Relaxed point defects in VP (P63/mmc)

Each is one defect in a periodic cell, named by the atoms that it adds and removes. Nearby atoms may have rearranged, and its site needn't be the most stable one. Unless it was free, the lattice is the bulk crystal's, which may come from another functional.

One interstitial H atom (HP16V16, net moment 0.1 μB), relaxed in r2SCAN+rVV10 with the lattice free:
33
Lattice="0 -5.6239 -6.0719 0 -5.6266 6.0742 -6.4795 5.6252 -0.0011" pbc="T T T"
P -3.25 -3.734 -4.554
P -4.853 -0.93 -4.564
V -4.844 -2.776 -3.017
V -1.622 -2.786 -3.047
V -6.477 0.006 -3.044
P -1.648 -4.684 -1.56
P -4.827 0.941 -1.561
P -4.855 -4.674 -1.515
P -3.218 -1.861 -1.505
P -6.477 -1.84 -1.5
P -6.477 3.789 -1.543
H -6.477 1.883 -0.528
V -1.628 -8.431 0
V -6.477 -5.614 -0.001
V -3.227 -5.596 -0.005
V -4.847 -2.806 -0.001
V -1.562 -2.839 -0.005
V -3.247 0.029 -0.007
V -6.477 0.101 -0.013
V -4.912 2.786 -0.006
P -1.606 -6.543 1.499
P -6.477 -3.738 1.514
P -3.224 -3.735 1.519
P -4.869 -0.918 1.497
P -1.622 -0.932 1.509
P -6.477 1.895 1.617
V -3.221 -5.632 3.024
V -4.852 -2.787 3.026
V -6.477 0.006 3.039
V -3.253 -0.007 3.023
V -1.63 -2.777 3.056
P -1.62 -4.675 4.558
P -3.257 -1.862 4.568
